Relaxed structures from a DFT study of a Si dangling bond (backed by three Si, a model of the Pb1 centre) near the interface of SiO2 on Si(001)

They can include metastable forms and reference structures, such as a clean host or a free molecule. Learned potentials proposed many of the starting structures, and made any amorphous part.

A reaction's end (H8O86Si166), relaxed in r2SCAN:
260
Lattice="12.1738 0 0 0 12.1738 0 -0.3008 0.1299 29.8115" pbc="T T T"
O 0.959 8.321 0.007
Si 9.406 11.273 0.125
O 3.828 1.376 0.221
O 6.03 5.918 0.163
Si 2.453 8.954 0.388
Si 2.273 0.922 0.54
O 10.455 10.099 0.478
Si 11.724 7.67 0.641
Si 5.3 1.915 0.717
Si 11.926 3.907 0.741
Si 4.499 5.5 0.658
Si 7.486 6.58 0.692
Si 7.168 10.599 0.658
Si 9.579 3.286 0.904
O 9.95 0.321 1.022
Si 2.333 10.979 1.683
Si 3.541 7.336 1.797
Si 7.224 8.585 1.92
Si 10.922 9.433 1.929
Si 6.136 0.087 1.951
Si 1.13 2.429 1.957
Si 12.117 5.865 1.991
Si 4.822 3.71 2.107
Si 8.448 4.958 2.066
Si 9.69 1.401 2.23
Si 1.79 6.642 3.25
Si 5.341 8.011 3.229
Si 0.53 10.414 3.171
Si 4.186 11.557 3.153
Si 2.921 3.125 3.341
Si 9.052 9.093 3.331
Si 7.831 0.695 3.448
Si 6.658 4.281 3.422
Si 10.276 5.551 3.41
Si 11.602 1.788 3.468
Si 1.144 8.546 4.545
Si 3.556 1.209 4.58
Si 6.006 6.183 4.642
Si 4.766 9.799 4.63
Si 10.899 3.679 4.717
Si 2.378 4.922 4.728
Si 8.457 10.96 4.676
Si -0.034 12.107 4.731
Si 7.224 2.484 4.803
Si 9.669 7.348 4.767
Si 1.79 0.603 6.033
Si 5.347 1.832 6.029
Si 4.216 5.532 6.042
Si 11.54 7.973 6.025
Si 2.945 9.154 5.978
Si 6.607 10.368 6.015
Si 9.081 3.076 6.095
Si 0.54 4.311 6.063
Si 7.814 6.739 6.062
Si 10.274 11.556 6.055
Si 9.682 1.228 7.408
Si 1.158 2.455 7.379
Si 4.789 3.678 7.386
Si 8.44 4.909 7.422
Si -0.061 6.14 7.403
Si 3.579 7.354 7.386
Si 7.216 8.561 7.415
Si 10.893 9.756 7.426
Si 2.369 10.96 7.392
Si 5.997 12.193 7.387
Si 7.833 0.638 8.742
Si 2.97 3.08 8.749
Si 11.506 1.859 8.752
Si 6.61 4.275 8.765
Si 10.28 5.526 8.758
Si 1.765 6.729 8.758
Si 5.399 7.94 8.774
Si 9.054 9.146 8.778
Si 0.542 10.393 8.768
Si 4.183 11.572 8.756
Si -0.065 0.054 10.126
Si 3.572 1.246 10.1
Si 7.241 2.46 10.121
Si 10.906 3.695 10.114
Si 2.382 4.9 10.12
Si 5.995 6.095 10.14
Si 9.646 7.308 10.145
Si 1.132 8.549 10.105
Si 4.794 9.766 10.126
Si 8.444 10.997 10.109
Si 1.755 0.663 11.491
Si 5.4 1.847 11.455
Si 9.07 3.105 11.474
Si 0.575 4.28 11.48
Si 4.177 5.498 11.529
Si 7.822 6.681 11.517
Si 11.486 7.928 11.469
Si 2.957 9.139 11.454
Si 6.619 10.397 11.472
Si 10.267 11.628 11.464
Si 9.687 1.3 12.83
Si -0.026 6.103 12.82
Si 7.195 8.55 12.799
Si 10.838 9.769 12.779
Si 2.34 10.963 12.779
Si 6.003 12.225 12.838
Si 1.193 2.486 12.9
Si 4.813 3.639 12.858
Si 8.452 4.867 12.926
Si 3.538 7.349 12.866
Si 8.996 9.2 14.132
Si 0.506 10.328 14.101
Si 4.147 11.555 14.143
Si 7.836 0.749 14.17
Si 11.502 1.906 14.221
Si 10.362 5.513 14.196
Si 5.379 7.981 14.178
Si 3.056 3.015 14.296
Si 6.585 4.227 14.287
Si 1.742 6.699 14.263
Si 9.728 7.403 15.448
Si 8.374 11.068 15.449
Si -0.095 12.157 15.429
Si 5.981 6.164 15.5
Si 3.595 1.105 15.638
Si 10.93 3.715 15.648
Si 2.51 4.892 15.615
Si 1.055 8.549 15.572
Si 4.78 9.786 15.564
Si 7.158 2.395 15.756
Si 7.948 6.591 16.66
Si 10.285 11.443 16.734
Si 1.778 0.11 16.82
Si 2.834 9.361 16.831
Si 6.446 10.931 16.793
Si 8.897 3.555 16.899
Si 0.687 4.329 16.941
Si 11.255 8.467 16.903
Si 5.545 1.056 17.006
Si 4.311 5.576 17.029
O 8.299 5.066 17.146
O 10.738 9.963 17.271
O 2.326 10.829 17.337
O 0.411 5.789 17.611
H 4.802 4.355 17.738
H 10.039 0.158 17.901
O 7.847 7.627 17.916
O 1.263 0.772 18.217
O 1.036 3.359 18.21
O 3.07 8.432 18.176
O 6.891 10.164 18.19
O 9.241 3.104 18.439
O 11.353 7.85 18.413
Si 4.144 7.306 18.663
Si 7.032 8.677 18.825
Si 11.718 6.349 18.854
O 10.379 5.47 18.993
O 5.538 8.079 18.978
Si 1.584 2.102 19.062
Si 4.611 1.361 19.203
O 3.196 2.2 19.246
Si 9.674 4.154 19.606
O 4.338 12.03 19.794
O 3.708 6.72 20.138
O 5.62 2.153 20.196
O 0.424 6.328 20.19
O 7.845 8.806 20.212
O 8.399 4.65 20.438
O 0.789 1.987 20.469
O 10.762 3.425 20.515
H 2.133 11.021 20.56
O 6.056 5.71 20.799
Si 3.463 11.398 21.032
O 10.59 0.876 21.141
O 7.999 1.468 21.061
H 2.393 7.968 21.117
O 8.732 11.143 21.116
Si 11.536 2.202 21.199
Si 4.697 6.359 21.393
Si 6.556 2.034 21.51
Si 7.266 4.928 21.53
Si 8.127 9.702 21.531
Si 9.108 0.442 21.643
Si 0.532 6.926 21.684
O 4.199 10.096 21.65
O 1.721 8.011 21.805
O 6.741 3.516 22.13
O 11.312 7.638 22.067
O 3.348 0.357 22.187
O 5.074 7.707 22.189
O 3.984 5.259 22.334
O 6.718 9.844 22.298
O 9.188 9.034 22.53
O 5.863 1.074 22.628
Si 5.235 9.27 22.565
O 11.765 2.644 22.738
O 0.757 5.652 22.656
O 7.769 5.849 22.765
Si 4.335 1.144 23.192
O 3.904 2.695 23.152
O 9.96 4.576 23.206
Si 10.383 8.232 23.234
O 9.004 0.533 23.258
Si 3.865 4.237 23.585
Si 10.979 3.505 23.862
Si 8.942 5.651 23.864
O 9.726 7.037 24.119
Si 1.058 5.284 24.192
O 11.279 9.147 24.233
O 4.975 9.445 24.161
O 2.441 4.482 24.297
O 11.263 0.237 24.47
Si 9.812 0.933 24.591
O 4.231 0.464 24.665
O 5.032 4.524 24.679
O 10.06 2.521 24.751
O -0.11 4.304 24.756
O 1.667 12.037 24.93
O 1.116 6.644 25.045
O 4.797 7.069 25.128
O 8.368 5.101 25.263
Si 5.417 8.532 25.428
O 7.042 8.515 25.605
Si 0.2 12.17 25.604
Si 3.057 0.136 25.732
Si 11.17 9.382 25.842
O 9.024 0.442 25.89
Si 4.936 5.635 25.855
O 9.576 9.437 26.105
O -0.243 10.754 26.298
Si 1.102 7.377 26.482
O 2.233 8.534 26.461
O 0.293 1.324 26.573
O 11.846 8.135 26.646
Si 8.061 9.266 26.627
O 2.892 1.432 26.7
Si 7.735 5.072 26.742
O 6.271 5.756 26.748
O 3.248 11.042 26.707
O 3.665 5.271 26.764
O 4.774 9.036 26.827
O 7.446 10.75 26.851
O 7.439 3.554 27.195
Si 3.272 9.513 27.216
Si 8.269 12.098 27.2
Si 1.544 1.945 27.45
O 1.73 3.568 27.608
O 1.391 6.231 27.613
O 7.265 1.038 27.781
Si 2.474 5.015 27.817
O 8.73 5.868 27.75
O 8.157 8.455 28.022
Si 7.282 2.522 28.42
O 9.337 11.747 28.365
Si 8.733 7.137 28.791
O 2.948 9.424 28.802
O 1.285 1.224 28.88
H 5.532 8.603 28.956
H -0.147 4.277 29.144
H 6.102 10.6 29.203
O 5.894 2.616 29.265
O 3.174 5.128 29.277
O 10.26 7.416 29.328
O 8.565 2.805 29.357
H 5.132 8.157 29.388

A reaction's end (H8O86Si166), relaxed in r2SCAN:
260
Lattice="12.1738 0 0 0 12.1738 0 -0.3008 0.1299 29.8115" pbc="T T T"
O 0.977 8.331 0.003
O 5.987 6.073 0.107
Si 9.393 11.249 0.113
O 3.808 1.435 0.234
Si 2.471 8.962 0.399
Si 2.266 0.935 0.546
O 10.466 10.108 0.496
Si 4.496 5.553 0.638
Si 11.741 7.68 0.638
Si 7.158 10.545 0.648
Si 5.306 1.93 0.704
Si 11.926 3.918 0.742
Si 7.475 6.618 0.678
Si 9.581 3.303 0.909
O 9.888 0.331 0.99
Si 2.339 10.989 1.685
Si 3.535 7.348 1.818
Si 6.128 0.072 1.912
Si 10.934 9.434 1.939
Si 1.124 2.439 1.958
Si 8.43 4.976 2.049
Si 12.12 5.876 1.991
Si 7.234 8.58 1.956
Si 4.84 3.743 2.078
Si 9.674 1.4 2.216
Si 4.192 11.56 3.147
Si 5.341 8.01 3.246
Si 0.538 10.419 3.176
Si 2.935 3.142 3.318
Si 1.785 6.648 3.262
Si 9.067 9.092 3.347
Si 7.816 0.687 3.428
Si 6.659 4.29 3.42
Si 10.266 5.562 3.397
Si 11.591 1.783 3.454
Si 3.561 1.221 4.565
Si 1.144 8.551 4.553
Si 4.767 9.806 4.633
Si 10.889 3.68 4.699
Si 2.379 4.92 4.725
Si 6.005 6.183 4.652
Si 8.456 10.965 4.673
Si -0.035 12.113 4.73
Si 7.218 2.48 4.788
Si 9.673 7.345 4.777
Si 1.794 0.612 6.023
Si 5.345 1.836 6.024
Si 4.213 5.531 6.046
Si 11.542 7.974 6.032
Si 2.946 9.159 5.981
Si 6.609 10.371 6.016
Si 9.075 3.073 6.083
Si 0.535 4.309 6.05
Si 7.814 6.739 6.068
Si 10.273 11.56 6.053
Si 9.68 1.231 7.404
Si 1.155 2.457 7.373
Si 4.787 3.677 7.387
Si 8.438 4.904 7.419
Si -0.06 6.135 7.4
Si 3.578 7.355 7.386
Si 7.216 8.563 7.417
Si 10.89 9.759 7.426
Si 2.369 10.968 7.387
Si 5.996 12.196 7.384
Si 7.832 0.64 8.74
Si 11.505 1.86 8.749
Si 2.967 3.08 8.746
Si 6.609 4.274 8.764
Si 10.279 5.523 8.754
Si 1.764 6.728 8.756
Si 5.399 7.941 8.775
Si 9.053 9.147 8.779
Si 0.541 10.397 8.765
Si 4.182 11.575 8.754
Si -0.067 0.056 10.124
Si 3.569 1.247 10.099
Si 7.24 2.46 10.121
Si 10.905 3.694 10.113
Si 2.381 4.9 10.12
Si 5.994 6.095 10.139
Si 9.644 7.306 10.142
Si 1.13 8.55 10.1
Si 4.792 9.767 10.124
Si 8.442 10.999 10.108
Si 1.753 0.663 11.489
Si 5.398 1.847 11.454
Si 9.069 3.105 11.473
Si 0.574 4.279 11.479
Si 4.177 5.497 11.528
Si 7.821 6.68 11.515
Si 11.485 7.927 11.465
Si 2.954 9.139 11.451
Si 6.617 10.397 11.47
Si 10.265 11.628 11.463
Si 9.684 1.299 12.829
Si -0.029 6.103 12.819
Si 7.192 8.549 12.798
Si 10.835 9.768 12.776
Si 2.337 10.962 12.777
Si 6 12.224 12.837
Si 1.191 2.485 12.899
Si 4.812 3.639 12.857
Si 8.451 4.866 12.926
Si 3.536 7.349 12.863
Si 8.995 9.198 14.13
Si 0.503 10.325 14.098
Si 4.144 11.553 14.142
Si 7.833 0.748 14.169
Si 11.5 1.904 14.219
Si 10.36 5.513 14.196
Si 5.377 7.98 14.177
Si 3.055 3.013 14.295
Si 6.583 4.227 14.288
Si 1.741 6.697 14.261
Si 9.725 7.403 15.448
Si 8.372 11.067 15.448
Si -0.097 12.154 15.426
Si 5.979 6.164 15.501
Si 3.593 1.103 15.638
Si 10.927 3.713 15.646
Si 2.509 4.891 15.613
Si 1.053 8.548 15.57
Si 4.777 9.784 15.563
Si 7.155 2.393 15.757
Si 7.946 6.591 16.662
Si 10.283 11.442 16.732
Si 1.775 0.106 16.817
Si 2.832 9.357 16.831
Si 6.445 10.929 16.791
Si 8.894 3.554 16.898
Si 0.685 4.325 16.937
Si 11.254 8.466 16.902
Si 5.543 1.052 17.006
Si 4.308 5.574 17.03
O 8.296 5.065 17.144
O 10.737 9.962 17.271
O 2.325 10.826 17.337
O 0.405 5.786 17.604
H 4.799 4.351 17.735
H 10.039 0.157 17.899
O 7.846 7.624 17.922
O 1.255 0.769 18.212
O 1.037 3.357 18.208
O 3.066 8.427 18.176
O 6.891 10.161 18.188
O 9.237 3.104 18.437
O 11.354 7.848 18.412
Si 4.141 7.303 18.666
Si 11.717 6.346 18.85
Si 7.028 8.676 18.827
O 10.376 5.471 18.992
O 5.534 8.079 18.976
Si 1.58 2.097 19.058
Si 4.608 1.354 19.203
O 3.192 2.19 19.244
Si 9.671 4.154 19.604
O 4.34 12.023 19.797
O 3.708 6.721 20.144
O 5.614 2.153 20.194
O 0.429 6.32 20.182
O 7.833 8.808 20.218
O 8.397 4.65 20.438
O 0.784 1.983 20.464
O 10.76 3.425 20.511
H 2.142 11.005 20.569
O 6.058 5.721 20.801
Si 3.468 11.396 21.04
O 10.584 0.875 21.136
O 7.995 1.477 21.058
H 2.403 7.953 21.113
O 8.711 11.149 21.114
Si 11.531 2.199 21.193
Si 4.697 6.362 21.401
Si 6.551 2.037 21.508
Si 7.264 4.931 21.529
Si 8.124 9.702 21.535
Si 9.099 0.445 21.637
Si 0.538 6.92 21.675
O 4.213 10.11 21.682
O 1.723 8.009 21.793
O 6.732 3.521 22.128
O 11.317 7.632 22.057
O 3.343 0.369 22.18
O 5.062 7.708 22.205
O 3.992 5.252 22.337
O 6.727 9.827 22.327
O 9.206 9.044 22.517
O 5.862 1.074 22.626
O 0.764 5.646 22.646
Si 5.237 9.268 22.592
O 11.762 2.643 22.731
O 7.769 5.851 22.765
Si 4.334 1.139 23.192
O 3.906 2.691 23.169
O 9.96 4.579 23.203
Si 10.393 8.233 23.223
O 8.998 0.537 23.253
Si 3.869 4.235 23.591
Si 10.979 3.506 23.856
Si 8.945 5.657 23.861
O 9.73 7.043 24.11
Si 1.06 5.283 24.185
O 11.294 9.14 24.224
O 4.981 9.439 24.191
O 2.445 4.486 24.3
O 11.267 0.239 24.447
Si 9.819 0.934 24.579
O 4.233 0.44 24.658
O 10.061 2.522 24.745
O -0.107 4.302 24.749
O 5.035 4.521 24.686
O 1.663 12.041 24.894
O 1.109 6.645 25.034
O 4.804 7.064 25.14
O 8.372 5.118 25.264
Si 5.431 8.521 25.453
O 7.057 8.505 25.61
Si 0.202 12.168 25.582
Si 3.05 12.269 25.71
Si 11.18 9.379 25.831
O 9.05 0.433 25.884
Si 4.936 5.629 25.865
O 9.586 9.44 26.091
O -0.234 10.752 26.279
Si 1.097 7.348 26.486
O 2.265 8.462 26.511
O 0.297 1.312 26.564
O 11.856 8.136 26.643
Si 8.073 9.272 26.624
O 3.21 10.963 26.638
O 2.892 1.372 26.706
Si 7.742 5.081 26.744
O 3.659 5.266 26.767
O 6.27 5.747 26.759
O 7.452 10.757 26.836
O 4.809 9.004 26.874
O 7.458 3.557 27.183
Si 3.297 9.47 27.234
Si 8.298 12.091 27.192
Si 1.551 1.913 27.448
O 1.758 3.531 27.615
O 1.352 6.177 27.599
O 7.321 1.046 27.785
Si 2.468 4.996 27.816
O 8.731 5.881 27.754
O 8.18 8.475 28.024
H 5.228 12.113 28.13
H 4.557 0.167 28.342
Si 7.305 2.533 28.415
O 9.355 11.705 28.353
Si 8.745 7.154 28.792
O 3.005 9.412 28.828
O 1.282 1.196 28.88
H -0.15 4.281 29.143
H 6.091 10.39 29.222
O 5.91 2.622 29.25
O 3.163 5.152 29.276
O 10.274 7.425 29.329
O 8.58 2.838 29.351

A reaction's end (H8O86Si166), relaxed in r2SCAN:
260
Lattice="12.1738 0 0 0 12.1738 0 -0.3008 0.1299 29.8115" pbc="T T T"
O 0.978 8.331 0.003
O 5.987 6.073 0.107
Si 9.393 11.249 0.113
O 3.806 1.437 0.234
Si 2.471 8.962 0.399
Si 2.265 0.935 0.547
O 10.465 10.108 0.496
Si 4.496 5.553 0.638
Si 11.741 7.68 0.639
Si 7.157 10.545 0.648
Si 5.305 1.931 0.704
Si 11.925 3.918 0.742
Si 7.475 6.618 0.678
Si 9.58 3.303 0.909
O 9.888 0.331 0.991
Si 2.338 10.989 1.685
Si 3.535 7.348 1.818
Si 6.127 0.072 1.911
Si 10.934 9.433 1.939
Si 1.123 2.439 1.958
Si 8.43 4.977 2.049
Si 12.12 5.876 1.992
Si 7.234 8.58 1.957
Si 4.84 3.743 2.079
Si 9.673 1.4 2.216
Si 4.191 11.56 3.147
Si 5.341 8.01 3.246
Si 0.537 10.42 3.176
Si 2.934 3.142 3.319
Si 1.785 6.648 3.262
Si 9.066 9.092 3.347
Si 7.815 0.687 3.427
Si 6.659 4.291 3.421
Si 10.266 5.562 3.398
Si 11.591 1.783 3.454
Si 3.561 1.221 4.565
Si 1.144 8.551 4.553
Si 4.767 9.806 4.633
Si 10.889 3.68 4.699
Si 2.379 4.921 4.725
Si 6.005 6.183 4.652
Si 8.456 10.965 4.673
Si -0.035 12.113 4.73
Si 7.218 2.48 4.789
Si 9.673 7.345 4.777
Si 1.794 0.612 6.023
Si 5.345 1.836 6.025
Si 4.213 5.531 6.047
Si 11.542 7.974 6.032
Si 2.946 9.159 5.981
Si 6.609 10.371 6.016
Si 9.075 3.073 6.083
Si 0.535 4.309 6.051
Si 7.814 6.739 6.068
Si 10.273 11.56 6.053
Si 9.68 1.231 7.404
Si 1.155 2.458 7.373
Si 4.787 3.677 7.387
Si 8.438 4.904 7.419
Si -0.06 6.135 7.4
Si 3.579 7.356 7.387
Si 7.216 8.563 7.417
Si 10.89 9.759 7.426
Si 2.369 10.969 7.388
Si 5.996 12.196 7.384
Si 7.832 0.64 8.74
Si 11.505 1.86 8.749
Si 2.967 3.08 8.746
Si 6.609 4.274 8.765
Si 10.28 5.523 8.755
Si 1.764 6.728 8.757
Si 5.399 7.941 8.775
Si 9.053 9.147 8.78
Si 0.541 10.397 8.765
Si 4.183 11.575 8.755
Si -0.066 0.056 10.124
Si 3.57 1.247 10.099
Si 7.24 2.46 10.121
Si 10.905 3.694 10.113
Si 2.381 4.9 10.12
Si 5.995 6.095 10.14
Si 9.645 7.306 10.142
Si 1.131 8.551 10.1
Si 4.793 9.767 10.125
Si 8.442 10.999 10.108
Si 1.754 0.663 11.49
Si 5.399 1.847 11.454
Si 9.069 3.105 11.473
Si 0.574 4.279 11.48
Si 4.177 5.497 11.528
Si 7.822 6.68 11.516
Si 11.486 7.927 11.465
Si 2.955 9.139 11.451
Si 6.617 10.397 11.471
Si 10.266 11.628 11.463
Si 9.685 1.299 12.829
Si -0.028 6.103 12.819
Si 7.193 8.55 12.798
Si 10.836 9.768 12.776
Si 2.338 10.962 12.777
Si 6.001 12.225 12.837
Si 1.192 2.485 12.9
Si 4.813 3.639 12.858
Si 8.451 4.866 12.927
Si 3.537 7.349 12.864
Si 8.995 9.199 14.131
Si 0.504 10.325 14.098
Si 4.145 11.553 14.142
Si 7.834 0.748 14.17
Si 11.501 1.904 14.22
Si 10.361 5.513 14.196
Si 5.378 7.98 14.177
Si 3.055 3.013 14.296
Si 6.583 4.227 14.288
Si 1.741 6.698 14.262
Si 9.725 7.403 15.449
Si 8.373 11.067 15.448
Si -0.097 12.154 15.426
Si 5.979 6.164 15.502
Si 3.593 1.103 15.638
Si 10.927 3.713 15.646
Si 2.509 4.891 15.613
Si 1.054 8.548 15.57
Si 4.778 9.784 15.564
Si 7.156 2.393 15.757
Si 7.946 6.591 16.663
Si 10.284 11.442 16.733
Si 1.775 0.107 16.818
Si 2.832 9.357 16.832
Si 6.445 10.929 16.792
Si 8.894 3.554 16.898
Si 0.685 4.325 16.938
Si 11.255 8.466 16.902
Si 5.543 1.052 17.007
Si 4.309 5.574 17.031
O 8.296 5.065 17.144
O 10.737 9.962 17.271
O 2.325 10.826 17.337
O 0.405 5.786 17.604
H 4.8 4.351 17.736
H 10.04 0.157 17.9
O 7.846 7.624 17.923
O 1.256 0.769 18.213
O 1.038 3.358 18.208
O 3.066 8.427 18.177
O 6.891 10.161 18.189
O 9.237 3.104 18.438
O 11.354 7.848 18.413
Si 4.141 7.303 18.667
Si 7.028 8.676 18.827
Si 11.717 6.346 18.85
O 10.376 5.471 18.993
O 5.534 8.079 18.977
Si 1.58 2.097 19.059
Si 4.608 1.354 19.204
O 3.192 2.19 19.245
Si 9.671 4.154 19.605
O 4.34 12.023 19.797
O 3.708 6.721 20.145
O 5.615 2.153 20.195
O 0.429 6.32 20.182
O 7.833 8.808 20.219
O 8.397 4.65 20.438
O 0.785 1.983 20.465
O 10.76 3.424 20.512
H 2.143 11.005 20.57
O 6.058 5.721 20.802
Si 3.468 11.396 21.041
O 10.584 0.875 21.137
O 7.996 1.478 21.059
H 2.403 7.954 21.113
O 8.711 11.149 21.114
Si 11.531 2.199 21.194
Si 4.697 6.362 21.401
Si 6.551 2.037 21.508
Si 7.264 4.932 21.53
Si 8.124 9.702 21.536
Si 9.1 0.445 21.638
Si 0.538 6.92 21.675
O 4.214 10.111 21.682
O 1.724 8.009 21.794
O 6.732 3.521 22.128
O 11.317 7.63 22.058
O 3.344 0.369 22.181
O 5.062 7.708 22.205
O 3.992 5.252 22.337
O 6.728 9.826 22.328
O 9.208 9.044 22.517
O 5.863 1.074 22.627
O 0.765 5.645 22.647
Si 5.238 9.268 22.593
O 11.762 2.643 22.732
O 7.769 5.851 22.765
Si 4.335 1.139 23.193
O 3.907 2.691 23.169
O 9.961 4.58 23.204
Si 10.394 8.233 23.224
O 8.998 0.536 23.254
Si 3.87 4.235 23.592
Si 10.98 3.507 23.856
Si 8.945 5.657 23.862
O 9.729 7.044 24.11
Si 1.06 5.282 24.185
O 11.295 9.14 24.224
O 4.981 9.439 24.192
O 2.446 4.485 24.301
O 11.268 0.239 24.447
Si 9.819 0.934 24.579
O 4.234 0.44 24.658
O 10.06 2.522 24.745
O -0.107 4.302 24.75
O 5.035 4.521 24.686
O 1.663 12.043 24.894
O 1.11 6.645 25.034
O 4.804 7.064 25.141
O 8.372 5.118 25.264
Si 5.431 8.521 25.454
O 7.058 8.506 25.61
Si 0.203 12.168 25.581
Si 3.051 12.268 25.71
Si 11.181 9.379 25.831
O 9.05 0.434 25.885
Si 4.937 5.63 25.865
O 9.587 9.441 26.09
O -0.232 10.753 26.279
Si 1.097 7.347 26.487
O 2.267 8.461 26.512
O 0.298 1.312 26.563
O 11.857 8.136 26.643
Si 8.074 9.272 26.623
O 3.21 10.962 26.638
O 2.893 1.371 26.708
Si 7.742 5.08 26.744
O 3.66 5.266 26.767
O 6.271 5.747 26.76
O 7.453 10.757 26.837
O 4.811 9.004 26.875
O 7.458 3.556 27.183
Si 3.297 9.47 27.234
Si 8.297 12.091 27.193
Si 1.552 1.913 27.449
O 1.759 3.531 27.615
O 1.352 6.176 27.599
O 7.32 1.045 27.786
Si 2.469 4.996 27.816
O 8.732 5.879 27.755
O 8.181 8.474 28.023
H 5.226 12.094 28.166
H 4.551 0.175 28.328
Si 7.304 2.532 28.414
O 9.355 11.706 28.354
Si 8.745 7.153 28.792
O 3.006 9.413 28.829
O 1.282 1.195 28.88
H -0.151 4.281 29.143
O 5.909 2.622 29.25
H 6.092 10.387 29.222
O 3.163 5.153 29.276
O 10.274 7.425 29.329
O 8.579 2.837 29.351
